Relaxed structures: amorphous Si55La40B5 oxynitride with 42% N

A learned potential made each cell by melting and quenching, and DFT then relaxed it at 0 K.

A cell of the glass, with its volume free (B2La17N25O35Si22), relaxed in r2SCAN+rVV10:
101
Lattice="11.242 0 0 0 11.242 0 0 0 11.242" pbc="T T T"
La 6.654 10.117 0.023
O 0.609 4.161 0.088
O 8.65 0.244 0.175
O 10.155 6.756 0.429
O 11.003 10.379 0.425
O 5.998 7.892 0.454
Si 1.264 11.024 0.454
N 4.474 11.061 0.686
N 8.004 2.86 0.772
N 1.273 1.457 0.853
La 9.563 4.504 1.14
Si 9.66 10.625 1.295
O 3.849 4.303 1.394
N 8.792 9.154 1.449
Si 9.663 7.691 1.707
O 5.62 2.309 1.796
La 1.833 5.193 1.847
O 1.915 10.359 1.854
Si 5.188 0.759 1.965
Si 3.553 10.444 2.1
O 6.599 11.191 2.267
N 8.535 6.779 2.639
N 9.967 0.201 2.743
O 0.114 3.665 2.744
O 10.995 8.027 2.652
La 6.558 8.435 2.775
N 4.047 9.076 2.949
N 3.96 0.606 3.149
La 8.07 1.768 3.08
La 0.823 1.398 3.243
O 8.614 4.201 3.257
La 4.526 3.477 3.526
O 6.265 5.711 3.635
Si 7.938 5.623 3.677
La 1.977 8.123 3.698
O 3.729 6.005 3.979
O 1.133 5.869 4.234
La 9.882 9.451 4.334
O 6.574 2.998 4.49
O 7.531 9.912 4.508
O 2.439 2.901 4.683
Si 5.122 6.396 4.705
O 9.922 2.186 4.906
La 10.586 4.523 4.858
O 5.677 7.882 4.915
O 1.203 10.127 4.859
La 4.682 10.316 5.084
O 8.411 5.764 5.231
N 6.42 0.735 5.884
Si 7.563 10.787 5.907
Si 3.097 2.193 6.017
Si 6.309 2.413 6.004
O 4.654 2.72 6.044
O 2.775 7.925 5.989
O 5.109 5.63 6.144
O 0.427 0.885 6.236
N 3.022 0.547 6.281
Si 10.065 1.282 6.261
La 2.439 5.558 6.332
Si 1.549 10.93 6.266
N 9.177 11.086 6.26
N 9.821 8.084 6.493
B 10.612 7.039 6.744
N 0.094 5.945 7.048
O 7.071 9.596 6.999
N 7.188 3.338 7.139
La 7.204 5.888 7.116
O 2.426 3.128 7.186
Si 2.937 8.624 7.459
N 4.415 9.377 7.597
N 1.717 9.847 7.617
N 9.906 2.287 7.663
Si 8.413 2.983 8.234
Si 5.961 9.285 8.195
La 9.244 9.518 8.275
O 2.729 7.441 8.586
Si 2.536 3.299 8.836
N 10.863 11.165 8.783
Si 10.913 1.595 8.926
N 8.839 4.563 8.964
N 2.449 4.962 8.967
N 6.658 7.938 9.004
La 3.697 0.194 9.102
Si 0.809 9.991 9.121
O 6.042 10.633 9.162
N 1.239 2.309 9.35
O 11.214 8.565 9.284
O 7.848 1.963 9.449
O 3.932 2.652 9.446
La 0.142 6.227 9.588
B 7.985 5.079 9.835
Si 3.082 6.297 9.756
O 4.686 6.217 10.049
Si 6.125 7.017 10.345
N 1.962 10.433 10.279
N 10.275 2.176 10.455
N 7.091 5.617 10.641
Si 8.678 1.846 10.895
Si 0.634 2.545 10.988
La 5.429 3.626 11.126
O 2.161 6.605 11.055

A cell of the glass, with its volume free (B2La15N25O34Si23), relaxed in r2SCAN+rVV10:
99
Lattice="11.1056 0 0 0 11.1056 0 0 0 11.1056" pbc="T T T"
La 6.062 7.371 0.051
O 3.479 7.95 0.217
N 1.775 4.512 0.55
La 7.453 0.601 0.566
La 4.144 3.348 0.627
La 9.154 4.645 0.625
O 2.169 1.025 0.719
O 8.229 9.175 0.904
O 8.619 2.508 1.295
O 7.723 6.49 1.311
B 3.335 7.1 1.347
N 10.965 9.09 1.559
N 10.888 6.236 1.74
O 4.389 6.283 1.654
Si 1.289 5.443 1.873
N 2.137 7.01 2.104
N 3.885 10.538 2.06
Si 2.79 0.714 2.231
Si 9.221 9.207 2.156
Si 0.539 7.681 2.315
O 6.364 0.589 2.693
O 3.628 2.09 2.658
Si 7.929 6.542 2.931
N 9.628 10.663 3.012
O 6.02 9.18 3.145
Si 0.193 10.069 3.064
Si 5.185 10.612 3.111
N 8.579 5.027 3.232
N 1.427 0.191 3.287
La 9.798 2.138 3.284
O 1.62 4.751 3.389
N 8.85 7.995 3.352
O 6.462 6.759 3.73
N 0.43 8.476 3.891
La 3.796 5.852 4.168
Si 5.905 8.145 4.404
La 5.515 2.206 4.466
O 1.726 2.501 4.516
Si 9.279 5.034 4.746
Si 10.063 7.967 4.68
O 4.945 10.987 4.706
N 8.072 1.857 4.776
Si 1.065 3.961 4.784
Si 1.341 0.947 4.864
N 10.519 3.883 4.875
O 4.373 7.932 4.911
La 8.103 10.576 4.974
N 5.264 4.546 5.184
N 10.857 0.831 5.35
N 9.912 6.475 5.444
O 6.771 8.632 5.664
N 9.667 9.094 5.882
O 2.482 0.552 6.025
N 8.181 4.575 6.044
Si 8.205 2.785 6.178
N 1.702 4.588 6.256
Si 6.423 4.418 6.376
La 3.518 9.53 6.718
N 6.58 2.747 6.771
O 1.265 9.21 6.832
Si 10.712 1.285 6.953
Si 10.804 9.286 7.135
O 3.393 2.504 7.305
N 9.474 2.476 7.335
La 8.002 7.435 7.252
B 2.441 1.217 7.376
La 10.699 5.275 7.369
Si 2.053 3.437 7.46
N 1.09 1.962 7.601
O 6.316 5.293 7.793
N 10.341 10.906 7.857
O 5.544 10.429 7.963
O 10.43 7.949 8.12
O 2.886 0.397 8.45
La 5.47 1.599 8.465
O 6.04 7.851 8.716
N 8.081 9.398 8.655
O 1.921 4.169 8.936
O 3.452 8.689 8.903
Si 6.402 9.416 8.91
Si 8.963 10.785 8.945
Si 8.899 2.413 8.986
N 7.942 1.028 9.147
O 7.917 3.698 9.34
Si 6.964 5.039 9.285
O 8.038 6.224 9.643
O 1.884 6.596 9.743
O 10.208 2.462 9.934
O 10.8 5.34 9.864
La 0.672 0.72 9.986
Si 2.436 8.09 9.96
Si 1.29 5.113 10.15
O 1.274 9.172 10.26
O 5.815 4.942 10.413
La 10.098 8.177 10.441
O 9.795 10.622 10.378
O 6.033 9.77 10.495
La 3.866 10.639 10.699
N 5.148 1.611 10.796

A cell of the glass, with its volume free (B2La17N25O35Si22), relaxed in r2SCAN+rVV10:
101
Lattice="11.0868 0 0 0 11.0868 0 0 0 11.0868" pbc="T T T"
Si 1.818 0.791 0.101
O 6.774 0.849 0.166
La 5.028 2.411 0.157
N 10.819 4.741 0.231
Si 6.779 4.96 0.241
N 1.359 7.35 0.158
N 9.347 2.362 0.68
Si 8.353 0.993 0.755
Si 2.748 8.045 0.843
La 2.071 4.362 0.93
O 8.226 4.782 0.94
Si 9.609 3.933 1.146
O 3.78 6.712 1.054
Si 5.422 6.771 1.278
La 4.809 10.316 1.607
N 5.748 5.09 1.69
N 1.286 0.579 1.753
O 3.198 2.526 1.934
O 10.772 9.278 1.861
N 5.886 8.183 2.075
La 10.794 6.714 2.242
N 2.422 9.04 2.183
N 8.275 0.611 2.416
Si 1.033 10.071 2.459
N 6.027 2.523 2.717
O 10.166 4.036 2.676
O 1.492 5.532 2.749
Si 2.388 1.43 2.867
Si 5.977 4.184 3.173
La 10.305 1.803 3.337
O 3.525 0.326 3.367
Si 7.106 1.374 3.359
O 8.449 7.041 3.363
Si 6.924 7.992 3.387
N 7.516 4.424 4.043
O 5.996 0.313 4.086
N 7.515 9.335 4.135
N 0.778 10.51 4.083
N 1.781 2.259 4.247
N 4.735 4.5 4.383
N 6.252 6.775 4.384
Si 7.766 6.011 4.546
O 0.392 7.668 4.586
La 2.851 9.064 4.626
La 9.85 9.317 4.661
N 7.88 2.03 4.793
B 8.269 3.441 4.79
La 1.871 4.72 4.814
La 4.511 2.14 4.881
O 3.356 6.767 4.909
Si 4.844 6.072 5.135
Si 6.465 10.162 5.126
N 9.416 3.718 5.576
O 9.878 0.5 5.694
N 5.102 9.373 5.752
B 9.798 5.017 5.96
N 8.641 6.069 6.053
La 1.148 0.837 6.192
Si 8.471 1.168 6.236
O 11.075 5.368 6.23
O 7.335 10.999 6.299
N 5.26 6.486 6.766
O 7.284 8.406 6.844
O 1.836 9.696 6.839
O 3.424 1.126 6.939
La 0.866 7.42 6.879
Si 5.63 8.177 6.864
O 5.551 2.658 7.044
O 2.858 4.689 7.072
Si 8.448 7.349 7.219
O 9.791 8.259 7.328
N 8.522 1.716 7.84
La 7.502 3.956 7.823
Si 4.467 1.874 7.948
O 1.131 2.86 8.014
Si 2.353 3.878 8.389
O 5.17 8.581 8.397
O 7.81 6.669 8.595
O 2.464 7.551 8.752
La 3.279 9.95 8.847
O 5.1 0.751 8.933
O 3.654 2.919 8.923
La 4.607 6.126 8.945
La 7.25 10.903 8.895
O 9.377 4.502 9.113
O 0.126 6.399 9.067
La 10.434 2.316 9.553
N 2.38 5.041 9.686
Si 1.619 6.564 9.769
N 6.256 4.04 10.02
O 7.812 8.97 10.01
Si 10.082 5.632 10.072
Si 7.788 7.369 10.145
O 1.114 10.81 10.13
O 9.136 0.125 10.631
La 10.347 9.203 10.61
O 1.419 2.302 10.794
N 9.303 6.979 10.772
N 6.408 6.643 10.894
O 3.769 8.931 10.979
O 3.437 0.511 11.078

A cell of the glass, with its volume free (B2La16N24O33Si21), relaxed in r2SCAN+rVV10:
96
Lattice="11.0391 0 0 0 11.0391 0 0 0 11.0391" pbc="T T T"
Si 1.429 5.78 0.479
N 8.653 3.786 0.689
O 1.847 7.393 0.777
La 5.11 10.186 0.807
O 2.654 10.176 0.851
O 2.365 4.641 1.045
N 8.474 6.586 1.05
La 4.784 4.092 1.253
O 11.027 5.82 1.33
Si 7.01 7.498 1.33
Si 10.045 7.215 1.358
La 1.738 1.339 1.662
O 5.354 1.417 1.936
O 0.119 2.908 1.898
Si 9.536 3.119 1.976
N 7.24 9.042 1.999
O 8.766 1.615 2.073
N 5.891 6.459 2.149
O 4.222 8.595 2.272
La 1.906 8.928 2.761
O 0.6 10.799 2.786
N 3.274 2.92 2.928
N 10.322 7.965 2.856
La 9.483 10.605 3.031
Si 4.762 7.305 3.107
Si 4.309 1.601 3.234
O 3.46 0.18 3.32
O 6.019 3.883 3.435
N 9.274 3.881 3.441
La 1.537 4.423 3.438
La 7.49 5.489 3.562
Si 6.951 9.111 3.644
N 3.469 6.339 3.69
O 6.808 10.645 4.104
La 7.426 1.996 4.229
Si 9.754 7.594 4.406
N 5.659 8.194 4.423
N 8.164 8.221 4.606
O 5.039 1.705 4.714
O 9.664 5.999 4.9
O 9.277 0.786 5.027
Si 9.646 4.289 5.016
Si 2.852 7.011 5.126
O 2.651 8.639 5.061
O 1.294 6.401 5.237
O 0.127 3.831 5.413
La 4.485 4.099 5.51
O 10.805 8.178 5.539
La 4.537 10.418 5.454
Si 6.818 7.775 5.687
O 6.795 6.185 5.891
N 8.456 3.671 6.002
N 2.391 3.624 6.195
B 0.394 7.004 6.187
O 3.699 6.449 6.372
B 1.065 3.938 6.557
O 6.797 8.862 6.913
La 9.737 1.824 7.099
O 0.96 0.919 7.19
La 1.049 9.698 7.195
N 0.24 6.815 7.527
N 3.643 9.686 7.495
N 4.785 1.202 7.743
O 5.342 3.866 7.736
La 7.558 4.961 7.806
N 0.49 4.02 7.877
La 2.366 2.253 8.265
O 7.351 2.364 8.422
Si 5.692 2.435 8.497
La 3.439 7.219 8.47
Si 4.535 10.722 8.514
Si 0.003 5.504 8.644
N 5.927 7.116 8.575
Si 6.644 8.684 8.609
N 10.286 10.133 8.748
O 8.134 8.545 9.338
N 5.85 10.001 9.343
N 9.483 5.384 9.42
O 9.755 1.744 9.527
N 1.842 8.956 9.542
O 3.532 0.138 9.811
Si 10.493 0.361 9.886
N 1.16 6.135 9.865
Si 9.461 9.24 9.935
Si 5.817 6.452 10.102
O 5.437 2.552 10.15
Si 2.166 10.413 10.346
N 1.036 0.632 10.378
O 6.957 5.279 10.369
O 4.375 5.823 10.404
Si 0.975 7.824 10.393
La 7.74 1.786 10.741
Si 8.605 5.237 10.863
O 6.142 7.787 11.025
N 10.441 8.192 10.969
O 9.309 10.633 10.968

A cell of the glass, with its volume free (B2La15N25O34Si23), relaxed in r2SCAN+rVV10:
99
Lattice="11.0253 0 0 0 11.0253 0 0 0 11.0253" pbc="T T T"
N 2.2 6.964 0.066
N 7.754 6.73 0.25
O 5.143 5.711 0.251
Si 8.321 8.386 0.302
La 10.167 5.833 0.394
La 0.81 0.438 0.555
N 9.406 1.107 0.627
Si 3.301 2.249 0.68
O 10.887 3.29 0.932
Si 6.21 1.61 1.017
N 6.387 3.254 1.127
O 4.554 1.118 1.195
Si 4.245 10.303 1.34
N 2.626 9.98 1.436
B 5.004 6.139 1.552
B 7.54 6.267 1.56
Si 2.137 6.607 1.715
O 8.174 8.957 1.855
N 2.39 2.642 2.007
N 1.083 5.271 1.974
Si 0.995 3.595 2.15
O 6.258 6.296 2.233
N 3.8 6.258 2.272
O 6.809 1.026 2.432
O 8.536 5.741 2.384
O 5.273 9.91 2.562
N 1.402 7.74 2.776
Si 1.776 9.38 2.838
O 0.42 10.354 2.836
La 9.157 10.924 2.782
La 7.33 3.827 3.367
Si 5.92 0.076 3.492
N 0.416 3.319 3.735
Si 3.988 5.902 3.947
O 8.923 2.023 4.063
La 0.123 5.955 4.077
O 2.824 9.673 4.113
N 4.935 4.501 4.248
N 4.718 0.878 4.295
La 6.862 7.894 4.266
O 7.14 10.452 4.361
La 2.863 2.866 4.672
O 2.542 5.62 4.698
O 4.631 7.213 4.733
Si 10.172 2.857 4.775
Si 3.615 10.787 5.002
N 9.569 4.359 5.37
N 7.189 5.899 5.438
O 2.448 0.717 5.621
O 9.54 8.39 5.575
Si 5.804 4.84 5.69
N 6.887 3.487 5.931
O 10.659 2.031 6.109
Si 8.153 4.698 6.249
La 7.017 1.223 6.346
N 4.483 10.077 6.343
O 0.404 6.504 6.444
La 2.974 7.207 6.543
O 1.044 9.019 6.521
Si 10.825 7.993 6.677
N 7.044 8.569 6.797
O 2.062 3.359 6.935
O 4.841 5.284 6.928
Si 8.642 9.074 6.882
O 8.869 10.69 6.982
La 0.826 0.323 7.261
O 4.722 1.752 7.269
Si 5.6 9.206 7.352
La 10.986 4.044 7.617
Si 4.333 0.242 7.673
N 8.455 4.891 7.94
N 9.741 8.325 8.001
O 4.754 8.037 8.146
La 3.821 3.684 8.339
O 7.919 2.166 8.415
N 5.756 10.58 8.444
O 2.924 10.994 8.364
O 2.805 5.898 8.558
La 6.758 6.679 8.904
Si 7.82 3.692 8.996
O 0.972 7.645 8.964
La 8.893 0.205 9.423
N 6.27 4.231 9.44
Si 10.701 8.647 9.441
O 10.657 2.139 9.484
N 0.318 10.218 9.507
O 0.556 5.124 9.67
Si 1.694 6.286 9.668
La 2.786 9.138 9.931
N 7.487 9.238 10.085
Si 6.127 10.226 10.11
O 8.832 3.742 10.394
O 2.548 1.462 10.54
O 6.615 0.721 10.738
Si 9.887 2.547 10.888
O 4.105 3.416 10.854
N 9.964 8.19 10.87
N 4.813 9.698 10.945
Si 5.604 4.151 10.967

A cell of the glass, with its volume free (B2La17N25O35Si22), relaxed in r2SCAN+rVV10:
101
Lattice="11.1937 0 0 0 11.1937 0 0 0 11.1937" pbc="T T T"
O 9.167 8.792 0.011
O 3.386 0.718 0.118
N 0.373 10.067 0.054
Si 7.718 1.472 0.21
La 10.293 3.494 0.299
O 8.123 0.069 0.888
B 11.108 6.401 0.91
Si 10.477 9.155 0.928
La 7.511 7.169 0.971
N 7.328 2.789 1.193
La 4.879 2.763 1.342
Si 1.841 4.319 1.546
N 11.003 7.674 1.611
La 4.747 9.869 1.629
O 3.387 4.692 1.821
La 0.97 0.592 1.856
O 10.044 1.745 1.914
N 0.65 5.526 1.902
O 5.665 6.582 2.217
O 9.884 10.003 2.207
O 1.387 2.975 2.323
Si 8.26 10.458 2.308
N 7.074 9.298 2.544
O 4.626 0.8 2.639
Si 7.609 3.673 2.61
N 8.117 5.397 2.631
O 2.361 9.868 2.555
Si 0.684 6.941 2.937
N 6.012 4.003 3.224
O 2.263 7.344 3.18
Si 6.53 5.669 3.266
Si 9.43 1.601 3.42
O 8.237 0.406 3.498
O 4.394 8.832 3.677
N 8.599 3.005 3.828
Si 2.747 8.87 3.772
O 3.657 2.867 3.957
La 3.907 5.276 4.044
Si 3.969 1.286 4.063
O 2.507 0.664 4.447
N 10.682 1.133 4.429
O 11.171 6.835 4.365
La 9.411 5.242 4.746
N 6.229 6.316 4.831
La 6.487 8.851 4.887
La 1.265 2.661 5.096
O 4.959 0.811 5.267
N 2.219 8.924 5.386
La 6.835 2.28 5.567
O 10.148 9.833 5.63
Si 10.366 0.213 5.813
N 2.525 4.703 5.848
O 10.719 3.907 6.229
O 7.702 4.4 6.228
O 8.984 7.127 6.189
Si 6.351 5.386 6.286
B 3.195 8.327 6.288
O 4.408 9.083 6.42
N 5.223 4.118 6.486
O 8.942 0.709 6.643
La 0.063 8.169 6.607
La 3.051 11.138 6.682
O 0.442 0.553 6.849
Si 3.642 3.894 6.991
O 6.956 9.927 6.995
O 3.024 2.349 7.089
Si 2.235 5.764 7.141
N 3.012 7.278 7.22
N 6.68 6.416 7.642
Si 8.386 6.674 7.623
Si 10.793 4.54 7.742
N 0.641 5.907 7.723
Si 7.809 11.147 7.69
N 6.851 1.376 8.009
N 9.29 5.235 8.278
N 3.063 4.778 8.392
La 5.253 8.456 8.48
O 0.01 3.34 8.796
N 8.976 7.626 8.932
N 4.564 11.139 8.873
La 7.144 3.997 9.015
O 0.876 8.513 9.011
N 8.716 10.494 8.98
La 10.588 0.782 9.146
Si 5.639 1.232 9.194
O 1.907 11.02 9.234
La 2.362 2.639 9.535
O 4.938 2.709 9.536
Si 8.401 9.041 9.732
Si 9.352 6.128 9.815
La 1.866 6.42 9.837
Si 1.461 9.551 10.084
Si 3.428 10.855 10.066
O 6.828 8.73 10.193
O 8.768 2.062 10.279
N 3.152 9.197 10.492
O 6.284 0.994 10.731
N 8.072 5.396 10.654
N 10.765 6.042 10.779
O 0.531 1.761 10.918
O 1.757 4.24 11.108
